Relaxed crystal structures

CdSnO3 (Pnma), relaxed in r2SCAN:
{"group": "Pnma", "cell": {"a": 5.6, "b": 7.905, "c": 5.476}, "sites": [["Cd", "4c", 0.0462, 0.25, 0.4883], ["Sn", "4a", 0, 0, 0], ["O", "4c", 0.4497, 0.25, 0.6125], ["O", "8d", 0.1976, 0.5602, 0.6942]]}

MgSnO3 (Pnma), relaxed in r2SCAN:
{"group": "Pnma", "cell": {"a": 5.399, "b": 7.73, "c": 5.258}, "sites": [["Mg", "4c", 0.0433, 0.25, 0.4998], ["Sn", "4a", 0, 0, 0], ["O", "4c", 0.416, 0.25, 0.6341], ["O", "8d", 0.1774, 0.5712, 0.6718]]}

NaSnF3 (Pnma), relaxed in r2SCAN:
{"group": "Pnma", "cell": {"a": 6.569, "b": 7.946, "c": 5.947}, "sites": [["Sn", "4c", 0.0504, 0.25, 0.4777], ["Na", "4a", 0, 0, 0], ["F", "4c", 0.4567, 0.25, 0.6901], ["F", "8d", 0.1713, 0.565, 0.6131]]}

KSnF3 (Pnma), relaxed in r2SCAN:
{"group": "Pnma", "cell": {"a": 6.968, "b": 8.189, "c": 6.682}, "sites": [["Sn", "4c", 0.0492, 0.25, 0.4811], ["K", "4a", 0, 0, 0], ["F", "4c", 0.4215, 0.25, 0.7453], ["F", "8d", 0.1468, 0.5771, 0.6214]]}
